Relaxed structures from a DFT study of La on Al's site in InAl7N8 (Cm)

They can include metastable forms and reference structures, such as a clean host or a free molecule. Learned potentials proposed many of the starting structures, and made any amorphous part.

A periodic cell (Al27In4LaN32, charge +1, net moment 1 μB), relaxed in HSE06:
64
Lattice="-5.0701 6.3149 5.4776 5.0701 6.3149 -5.4776 -5.1002 6.3149 -5.4806" pbc="T T T"
Al 0.065 11.008 -8.232
N -0.747 9.504 -7.449
Al -2.64 9.401 -7.349
N -0.241 12.63 -7.278
Al -2.641 15.859 -7.349
La -2.571 12.629 -7.218
Al -0.033 6.315 -5.459
N -3.171 9.496 -5.477
In -0.002 9.486 -5.507
N 2.097 9.527 -5.51
N -3.171 15.765 -5.477
N 1.921 6.316 -5.437
N -3.179 12.631 -4.957
Al -2.547 7.886 -4.58
Al 2.527 7.956 -4.593
N -0.692 7.795 -4.534
N -5.755 7.995 -4.466
N -5.75 10.907 -4.451
N -0.677 11.176 -4.491
N -5.75 14.354 -4.451
N -5.755 17.267 -4.466
Al -2.544 10.948 -4.385
Al -2.544 14.313 -4.386
N 1.777 4.505 -2.888
N 1.777 8.125 -2.887
N -3.111 4.693 -2.769
Al -0.085 4.683 -2.794
Al -5.005 7.938 -2.754
N -3.111 7.938 -2.768
Al -0.085 7.948 -2.794
Al -5.114 11.023 -2.707
Al -0.024 11.086 -2.727
Al -5.114 14.238 -2.707
N -3.207 11.005 -2.637
N -3.207 14.256 -2.637
N -0.646 6.316 -1.999
N -5.817 9.443 -1.971
N -0.743 12.631 -1.968
Al -2.636 6.315 -1.866
N -0.596 3.128 -1.816
Al -2.487 3.178 -1.816
Al -2.487 9.453 -1.816
N -0.596 9.504 -1.816
Al -7.588 12.63 -1.834
N -5.668 12.63 -1.831
Al -2.623 12.631 -1.806
Al -0.023 3.147 0.025
N -3.044 6.316 0.044
In -0.187 6.316 0.017
N -2.973 9.42 -0.032
In -5.072 9.46 -0.029
Al -0.023 9.484 0.025
N -8.081 12.631 -0.021
In -0.011 12.631 -0.022
Al -4.963 6.316 0.07
Al -2.543 10.99 0.885
Al -7.617 11.06 0.897
N -5.763 11.151 0.943
Al -2.526 4.722 0.974
N -5.747 7.77 0.987
Al -2.526 7.91 0.974
N -3.184 4.803 2.755
N -3.184 7.829 2.755
Al -5.094 7.861 2.751

A periodic cell (Al27In4LaN32, charge +2), relaxed in HSE06:
64
Lattice="-5.0701 6.3149 5.4776 5.0701 6.3149 -5.4776 -5.1002 6.3149 -5.4806" pbc="T T T"
Al 0.065 10.953 -8.237
N -0.738 9.466 -7.446
La -2.506 12.891 -7.375
Al -2.635 9.417 -7.321
N -0.254 12.58 -7.243
Al -0.039 6.303 -5.454
Al -5.12 9.449 -5.456
N -3.182 9.454 -5.46
In -0.01 9.476 -5.504
N 2.098 9.549 -5.545
N -3.164 15.747 -5.485
Al -5.121 15.785 -5.452
N 1.918 6.317 -5.429
N -3.053 12.582 -5.207
Al 2.526 7.971 -4.68
Al -2.566 7.866 -4.586
N -0.714 7.784 -4.538
N -5.775 7.973 -4.451
N -5.746 10.896 -4.455
N -0.68 11.149 -4.478
N -5.731 14.328 -4.46
N -5.751 17.254 -4.459
Al -2.568 10.965 -4.433
Al -2.542 14.226 -4.43
N 1.682 8.269 -2.983
N 1.849 4.589 -2.799
N -3.118 4.697 -2.765
Al -0.048 4.703 -2.756
Al -4.986 7.957 -2.767
Al -0.183 7.964 -2.791
N -3.114 7.905 -2.743
Al -5.11 11.015 -2.708
N -3.211 10.996 -2.655
Al -0.044 11.085 -2.719
Al -5.101 14.206 -2.71
N -3.198 14.231 -2.669
N -0.635 6.327 -1.98
N -5.833 9.417 -1.966
N -0.742 12.634 -1.962
Al -2.482 3.162 -1.855
N -0.586 3.133 -1.815
Al -2.585 6.296 -1.849
Al -2.508 9.472 -1.799
N -0.617 9.509 -1.804
Al -7.712 9.62 -1.846
Al -7.584 12.649 -1.835
N -5.667 12.609 -1.824
Al -2.624 12.615 -1.82
N -3.056 6.319 0.031
In -0.072 6.291 0.021
N -2.977 9.434 -0.005
In -5.075 9.452 -0.014
N -8.078 12.604 -0.022
In -0.006 12.612 -0.021
Al -4.971 6.296 0.123
Al -7.604 11.043 0.908
Al -2.532 10.996 0.913
Al -2.517 4.735 0.951
N -5.736 7.762 0.996
Al -2.512 7.905 0.97
N -5.74 11.143 0.976
N -3.193 4.821 2.732
N -3.174 7.845 2.753
Al -5.086 7.863 2.757

A periodic cell (Al27In4LaN32, charge -2), relaxed in HSE06:
64
Lattice="-5.0701 6.3149 5.4776 5.0701 6.3149 -5.4776 -5.1002 6.3149 -5.4806" pbc="T T T"
Al 0.033 10.965 -8.231
N -0.771 9.485 -7.431
Al -2.668 9.412 -7.321
La -2.543 12.63 -7.292
N -0.098 12.63 -7.264
Al -2.668 15.849 -7.32
In 5.051 6.316 -5.457
In 0.016 9.478 -5.493
N 2.111 9.55 -5.497
N -3.015 6.316 -5.448
Al -0.032 6.315 -5.417
N 1.928 6.316 -5.42
Al -5.111 9.544 -5.439
N -3.156 9.49 -5.447
Al -5.111 15.717 -5.438
N -3.156 15.771 -5.446
N -2.834 12.631 -5.043
Al 2.514 7.981 -4.576
N -0.677 7.808 -4.523
Al -2.533 7.894 -4.526
N -5.768 8.025 -4.468
N -5.768 17.236 -4.468
N -5.752 10.984 -4.439
Al -2.515 11.018 -4.382
N -0.614 11.117 -4.415
Al -2.514 14.243 -4.382
N -5.75 14.275 -4.442
N 1.739 4.462 -2.904
N 1.739 8.169 -2.903
N -3.196 4.601 -2.773
Al -5.037 7.981 -2.753
N -3.196 8.03 -2.773
Al -0.132 4.77 -2.699
Al -0.134 7.862 -2.701
Al -5.113 11.047 -2.712
Al 0.001 11.061 -2.679
Al -5.113 14.213 -2.713
N -3.208 11.012 -2.606
N -3.208 14.249 -2.606
N -1.083 6.317 -2.213
N -5.842 9.46 -1.952
Al -2.884 6.316 -1.866
N -0.724 12.631 -1.939
N -0.609 3.128 -1.782
Al -2.494 3.166 -1.806
Al -2.495 9.465 -1.806
N -0.609 9.503 -1.782
Al -7.578 12.63 -1.784
N -5.664 12.63 -1.783
Al -2.615 12.631 -1.807
In 0.029 6.313 -0.179
N -2.959 9.396 -0.02
In -5.054 9.469 -0.014
Al -5.038 6.316 0.147
N -3.13 6.315 0.106
Al -2.556 10.964 0.901
Al -2.51 4.768 0.985
Al -2.509 7.863 0.984
Al -7.603 11.053 0.952
N -5.747 11.139 0.956
N -5.683 7.829 1.063
N -3.166 4.814 2.802
N -3.166 7.817 2.802
Al -5.069 7.885 2.798

A periodic cell (Al27In4LaN32, charge -1, net moment 1 μB), relaxed in HSE06:
64
Lattice="-5.0701 6.3149 5.4776 5.0701 6.3149 -5.4776 -5.1002 6.3149 -5.4806" pbc="T T T"
Al 0.047 10.994 -8.218
N -0.751 9.504 -7.404
Al -2.658 15.866 -7.351
Al -2.651 9.408 -7.322
N -0.187 12.639 -7.271
La -2.575 12.674 -7.313
N -3.015 6.314 -5.471
N -3.168 9.48 -5.455
In 0.015 9.469 -5.459
N 2.113 9.555 -5.527
Al -5.109 15.733 -5.455
N -3.151 15.772 -5.465
Al -0.032 6.313 -5.43
N 1.926 6.315 -5.426
Al -5.119 9.503 -5.447
N -3.024 12.597 -5.077
Al -2.54 7.89 -4.552
Al 2.531 7.987 -4.61
N -0.688 7.783 -4.494
N -5.751 8.009 -4.469
N -5.732 10.979 -4.481
N -0.645 11.15 -4.451
N -5.761 17.244 -4.46
Al -2.543 11.006 -4.404
Al -2.554 14.218 -4.416
N -5.789 14.348 -4.393
N 1.756 8.213 -2.958
N 1.742 4.463 -2.89
N -3.148 4.664 -2.775
Al -0.113 4.674 -2.781
Al -5.003 7.95 -2.753
N -3.127 7.955 -2.759
Al -0.083 7.913 -2.697
Al -5.11 11.045 -2.731
Al -0.011 11.079 -2.71
Al -5.117 14.238 -2.687
N -3.21 11 -2.626
N -3.209 14.251 -2.631
N -0.8 6.25 -2.051
N -5.824 9.454 -1.985
N -0.74 12.629 -1.95
N -0.606 3.113 -1.803
Al -2.494 3.169 -1.831
Al -2.707 6.301 -1.848
Al -2.496 9.466 -1.812
N -0.619 9.53 -1.798
Al -7.583 12.636 -1.807
N -5.665 12.634 -1.799
Al -2.627 12.623 -1.814
In -0.01 6.407 -0.055
In -5.082 9.447 -0.039
N -2.985 9.405 -0.027
In -0.019 12.62 0
Al -5.003 6.309 0.096
N -3.09 6.323 0.069
Al -7.617 11.046 0.913
Al -2.552 10.966 0.899
N -5.761 11.134 0.938
Al -2.498 4.76 0.964
N -5.725 7.785 1.021
Al -2.533 7.89 0.99
N -3.168 4.826 2.77
N -3.185 7.824 2.789
Al -5.089 7.863 2.771

A periodic cell (Al27In4LaN32, charge +1, net moment 1 μB), relaxed in DD-RSH-CAM:
64
Lattice="-5.0701 6.3149 5.4776 5.0701 6.3149 -5.4776 -5.1002 6.3149 -5.4806" pbc="T T T"
Al 0.07 10.994 -8.222
N -0.738 9.488 -7.449
La -2.547 12.745 -7.398
Al -2.637 9.404 -7.34
N -0.235 12.618 -7.274
Al -0.04 6.305 -5.454
N -3.169 9.477 -5.469
In -0.018 9.489 -5.505
N 2.091 9.535 -5.524
N -3.165 15.759 -5.473
N 1.924 6.314 -5.426
Al -5.112 9.466 -5.445
Al -5.126 15.781 -5.44
N -3.07 12.616 -5.213
Al 2.558 7.965 -4.696
Al -2.554 7.887 -4.588
N -0.701 7.786 -4.537
Al -2.554 11.025 -4.45
N -0.662 11.161 -4.466
N -5.75 14.333 -4.454
N -5.753 17.254 -4.455
N -5.758 7.982 -4.446
N -5.755 10.902 -4.448
Al -2.549 14.205 -4.434
N 1.69 8.309 -2.986
N 1.787 4.505 -2.868
N -3.108 4.689 -2.762
Al -0.075 4.68 -2.772
N -3.088 7.931 -2.76
Al -0.22 7.942 -2.777
Al -4.971 7.93 -2.744
Al -5.103 11.019 -2.716
N -3.202 11.008 -2.662
Al -0.032 11.087 -2.722
Al -5.106 14.228 -2.716
N -3.198 14.24 -2.659
N -0.644 6.311 -1.978
N -5.81 9.425 -1.96
N -0.739 12.629 -1.952
N -0.597 3.123 -1.802
Al -2.489 3.16 -1.842
Al -2.633 6.302 -1.839
Al -2.501 9.479 -1.82
N -0.607 9.507 -1.806
Al -7.672 9.626 -1.807
Al -7.582 12.642 -1.83
N -5.666 12.619 -1.825
Al -2.621 12.622 -1.826
In -0.061 6.3 0.041
In -5.069 9.445 -0.002
N -2.971 9.417 -0.033
N -8.073 12.618 -0.015
In -0.003 12.614 -0.011
Al -4.99 6.306 0.083
N -3.062 6.312 0.052
Al -2.538 10.966 0.897
Al -7.607 11.051 0.917
Al -2.514 4.735 0.96
N -5.732 7.765 1.011
Al -2.515 7.894 0.969
N -5.754 11.147 0.961
N -3.183 4.801 2.755
N -3.177 7.828 2.76
Al -5.088 7.859 2.758

A periodic cell (Al27In4LaN32), relaxed in DD-RSH-CAM:
64
Lattice="-5.0701 6.3149 5.4776 5.0701 6.3149 -5.4776 -5.1002 6.3149 -5.4806" pbc="T T T"
Al 0.085 11.002 -8.218
N -0.748 9.506 -7.439
Al -2.652 9.395 -7.34
La -2.513 12.629 -7.346
N -0.173 12.63 -7.268
Al -2.652 15.866 -7.34
N -3.175 9.491 -5.466
In -0.012 9.492 -5.489
N 2.092 9.537 -5.516
N -3.174 15.769 -5.466
Al -0.038 6.316 -5.446
N 1.919 6.315 -5.422
Al -5.128 9.47 -5.437
Al -5.128 15.79 -5.437
N -3.105 12.63 -5.149
Al -2.548 7.895 -4.571
Al 2.514 7.981 -4.588
N -0.699 7.791 -4.525
N -0.668 11.173 -4.463
N -5.765 7.997 -4.443
N -5.76 10.912 -4.442
Al -2.566 11.038 -4.427
Al -2.566 14.222 -4.427
N -5.76 14.348 -4.442
N -5.765 17.264 -4.443
N 1.742 4.447 -2.905
N 1.742 8.185 -2.905
N -3.101 4.686 -2.762
Al -0.099 4.682 -2.777
N -3.101 7.945 -2.762
Al -0.099 7.949 -2.777
Al -4.985 7.944 -2.74
Al -5.112 11.022 -2.707
Al -0.025 11.084 -2.714
Al -5.112 14.238 -2.707
N -3.206 11.01 -2.643
N -3.206 14.251 -2.643
N -0.657 6.315 -1.982
N -5.818 9.44 -1.961
N -0.744 12.63 -1.952
N -0.605 3.12 -1.796
Al -2.491 3.161 -1.822
Al -2.64 6.315 -1.842
Al -2.491 9.47 -1.822
N -0.605 9.51 -1.796
Al -7.59 12.63 -1.82
N -5.67 12.63 -1.818
Al -2.628 12.63 -1.808
In -0.08 6.316 0.037
N -2.978 9.409 -0.039
In -5.082 9.454 -0.012
N -8.086 12.63 -0.004
In -0.023 12.63 -0.001
Al -4.976 6.315 0.091
N -3.054 6.315 0.064
Al -2.556 10.965 0.89
Al -7.618 11.051 0.907
Al -2.521 4.731 0.977
N -5.738 7.773 1.014
Al -2.521 7.899 0.977
N -5.769 11.155 0.953
N -3.183 4.813 2.768
N -3.183 7.819 2.768
Al -5.095 7.861 2.764

A periodic cell (Al27In4LaN32, charge -1, net moment 1 μB), relaxed in DD-RSH-CAM:
64
Lattice="-5.0701 6.3149 5.4776 5.0701 6.3149 -5.4776 -5.1002 6.3149 -5.4806" pbc="T T T"
Al 0.045 10.994 -8.219
N -0.751 9.503 -7.406
Al -2.656 15.866 -7.352
Al -2.651 9.406 -7.326
N -0.18 12.642 -7.269
La -2.562 12.671 -7.321
N -3.016 6.315 -5.471
N -3.166 9.483 -5.456
In 0.011 9.471 -5.459
N 2.111 9.555 -5.524
Al -5.11 15.731 -5.454
N -3.15 15.771 -5.466
Al -0.033 6.314 -5.43
N 1.927 6.315 -5.426
Al -5.119 9.504 -5.445
N -3.017 12.595 -5.071
Al -2.539 7.889 -4.553
Al 2.533 7.99 -4.61
N -0.688 7.783 -4.493
N -5.75 8.012 -4.468
N -5.731 10.98 -4.481
N -5.76 17.239 -4.461
Al -2.535 11.011 -4.397
N -0.64 11.152 -4.447
Al -2.553 14.213 -4.413
N -5.787 14.347 -4.393
N 1.757 8.214 -2.959
N 1.733 4.456 -2.893
N -3.151 4.662 -2.777
Al -0.123 4.673 -2.789
Al -5.003 7.954 -2.754
N -3.13 7.957 -2.761
Al -0.085 7.91 -2.701
Al -5.11 11.046 -2.732
Al -0.01 11.078 -2.708
Al -5.117 14.238 -2.689
N -3.209 10.999 -2.624
N -3.208 14.251 -2.629
N -0.807 6.251 -2.061
N -5.822 9.458 -1.985
Al -2.708 6.302 -1.851
N -0.738 12.628 -1.949
N -0.61 3.114 -1.802
Al -2.498 3.168 -1.828
Al -2.497 9.465 -1.808
N -0.62 9.527 -1.8
Al -7.584 12.636 -1.806
N -5.667 12.634 -1.799
Al -2.625 12.623 -1.812
In -0.01 6.411 -0.056
In -5.084 9.447 -0.035
N -2.985 9.405 -0.024
In -0.022 12.62 0.005
Al -5.003 6.311 0.098
N -3.09 6.323 0.071
Al -7.619 11.047 0.91
Al -2.552 10.962 0.901
N -5.767 11.136 0.933
Al -2.497 4.76 0.964
N -5.724 7.784 1.025
Al -2.53 7.89 0.989
N -3.167 4.825 2.771
N -3.185 7.824 2.79
Al -5.09 7.862 2.771

A periodic cell (Al27In4LaN32, charge -2), relaxed in DD-RSH-CAM:
64
Lattice="-5.0701 6.3149 5.4776 5.0701 6.3149 -5.4776 -5.1002 6.3149 -5.4806" pbc="T T T"
Al 0.038 10.963 -8.231
N -0.769 9.486 -7.432
Al -2.665 9.409 -7.324
La -2.548 12.63 -7.305
N -0.093 12.63 -7.263
Al -2.666 15.852 -7.323
In 5.05 6.316 -5.455
In 0.012 9.48 -5.49
N 2.11 9.55 -5.5
N -3.013 6.316 -5.448
Al -0.035 6.315 -5.417
N 1.929 6.316 -5.419
Al -5.112 9.543 -5.438
N -3.154 9.491 -5.447
Al -5.112 15.719 -5.438
N -3.154 15.77 -5.447
N -2.842 12.631 -5.043
Al 2.515 7.987 -4.578
N -0.679 7.805 -4.522
Al -2.532 7.892 -4.526
N -5.768 8.026 -4.465
N -5.768 17.235 -4.465
N -5.755 10.977 -4.436
Al -2.514 11.024 -4.382
N -0.614 11.123 -4.414
Al -2.513 14.237 -4.382
N -5.753 14.282 -4.438
N 1.74 4.456 -2.909
N 1.739 8.174 -2.907
N -3.194 4.603 -2.773
Al -5.033 7.983 -2.753
N -3.194 8.028 -2.773
Al -0.134 4.767 -2.702
Al -0.135 7.866 -2.704
Al -5.113 11.046 -2.712
Al -0.001 11.063 -2.68
Al -5.113 14.214 -2.713
N -3.208 11.014 -2.607
N -3.208 14.247 -2.607
N -1.075 6.317 -2.203
N -5.839 9.459 -1.953
Al -2.877 6.316 -1.866
N -0.724 12.631 -1.938
N -0.612 3.126 -1.783
Al -2.496 3.164 -1.807
Al -2.496 9.467 -1.808
N -0.612 9.505 -1.783
Al -7.581 12.63 -1.784
N -5.667 12.63 -1.785
Al -2.615 12.631 -1.807
In 0.021 6.313 -0.163
N -2.96 9.396 -0.022
In -5.058 9.467 -0.011
Al -5.031 6.316 0.149
N -3.126 6.315 0.108
Al -2.554 10.959 0.899
Al -2.51 4.765 0.985
Al -2.51 7.865 0.984
Al -7.602 11.054 0.952
N -5.748 11.141 0.957
N -5.684 7.824 1.064
N -3.168 4.814 2.803
N -3.167 7.817 2.802
Al -5.07 7.883 2.797

A periodic cell (Al27In4LaN32, charge +1, net moment 1 μB), relaxed in DD-RSH-CAM:
64
Lattice="-5.0701 6.3149 5.4776 5.0701 6.3149 -5.4776 -5.1002 6.3149 -5.4806" pbc="T T T"
Al 0.067 11.005 -8.233
N -0.745 9.502 -7.451
Al -2.639 9.399 -7.351
Al -2.639 15.862 -7.351
N -0.239 12.631 -7.28
La -2.57 12.629 -7.22
Al -0.034 6.315 -5.458
N -3.169 9.495 -5.476
In -0.004 9.486 -5.507
N 2.097 9.527 -5.511
N -3.169 15.766 -5.476
N 1.923 6.316 -5.436
N -3.184 12.631 -4.947
Al -2.544 7.883 -4.579
Al 2.527 7.962 -4.593
N -0.692 7.793 -4.532
N -5.756 7.997 -4.465
N -5.754 10.906 -4.45
N -0.675 11.177 -4.49
N -5.754 14.355 -4.45
N -5.755 17.264 -4.465
Al -2.538 10.944 -4.383
Al -2.538 14.317 -4.383
N 1.776 4.499 -2.889
N 1.777 8.132 -2.889
N -3.111 4.692 -2.769
Al -0.084 4.681 -2.795
Al -5.003 7.941 -2.755
N -3.111 7.939 -2.768
Al -0.084 7.95 -2.795
Al -5.115 11.023 -2.71
Al -0.024 11.088 -2.726
Al -5.115 14.238 -2.709
N -3.206 11.006 -2.641
N -3.206 14.255 -2.641
N -0.644 6.316 -2.005
N -5.815 9.444 -1.974
N -0.743 12.631 -1.968
Al -2.635 6.315 -1.87
N -0.598 3.127 -1.816
Al -2.488 3.176 -1.816
Al -2.488 9.455 -1.816
N -0.598 9.504 -1.816
Al -7.588 12.63 -1.833
N -5.669 12.63 -1.831
Al -2.62 12.63 -1.806
Al -0.025 3.149 0.028
N -3.042 6.316 0.044
In -0.206 6.315 0.016
N -2.973 9.419 -0.034
In -5.074 9.46 -0.03
Al -0.025 9.482 0.027
N -8.079 12.63 -0.02
In -0.013 12.631 -0.02
Al -4.962 6.316 0.07
Al -2.543 10.985 0.885
Al -7.614 11.063 0.899
N -5.762 11.153 0.946
Al -2.527 4.719 0.975
N -5.745 7.769 0.988
Al -2.527 7.913 0.975
N -3.184 4.803 2.756
N -3.184 7.828 2.756
Al -5.094 7.859 2.751

A periodic cell (Al27In4LaN32, charge +2), relaxed in DD-RSH-CAM:
64
Lattice="-5.0701 6.3149 5.4776 5.0701 6.3149 -5.4776 -5.1002 6.3149 -5.4806" pbc="T T T"
Al 0.065 10.947 -8.24
N -0.736 9.465 -7.449
La -2.498 12.896 -7.368
Al -2.635 9.421 -7.325
N -0.251 12.577 -7.24
Al -0.042 6.304 -5.452
Al -5.121 9.451 -5.457
N -3.181 9.455 -5.46
In -0.012 9.474 -5.504
N 2.1 9.546 -5.543
N -3.163 15.746 -5.485
Al -5.122 15.784 -5.452
N 1.918 6.317 -5.432
N -3.049 12.584 -5.207
Al 2.529 7.97 -4.682
Al -2.564 7.865 -4.588
N -0.716 7.782 -4.536
N -5.775 7.976 -4.451
N -5.747 10.894 -4.453
N -0.68 11.15 -4.476
N -5.733 14.331 -4.457
N -5.751 17.251 -4.46
Al -2.568 10.966 -4.432
Al -2.539 14.226 -4.425
N 1.68 8.267 -2.985
N 1.848 4.593 -2.801
N -3.12 4.697 -2.764
Al -0.047 4.704 -2.76
Al -4.985 7.964 -2.771
Al -0.186 7.962 -2.793
N -3.117 7.905 -2.743
Al -5.11 11.016 -2.709
N -3.21 10.995 -2.656
Al -0.044 11.085 -2.72
Al -5.101 14.206 -2.71
N -3.196 14.231 -2.669
N -0.637 6.326 -1.983
N -5.832 9.418 -1.967
N -0.741 12.632 -1.964
Al -2.482 3.162 -1.852
N -0.588 3.135 -1.817
Al -2.584 6.296 -1.85
Al -2.509 9.472 -1.798
N -0.619 9.506 -1.806
Al -7.71 9.621 -1.846
Al -7.586 12.649 -1.835
N -5.669 12.61 -1.825
Al -2.622 12.615 -1.822
N -3.053 6.317 0.032
In -0.082 6.292 0.021
N -2.974 9.434 -0.006
In -5.077 9.453 -0.012
N -8.078 12.605 -0.022
In -0.009 12.612 -0.02
Al -4.968 6.294 0.13
Al -7.603 11.047 0.909
Al -2.532 10.994 0.914
Al -2.516 4.731 0.952
N -5.735 7.76 0.997
Al -2.511 7.907 0.971
N -5.743 11.145 0.977
N -3.193 4.818 2.733
N -3.174 7.847 2.753
Al -5.087 7.862 2.757
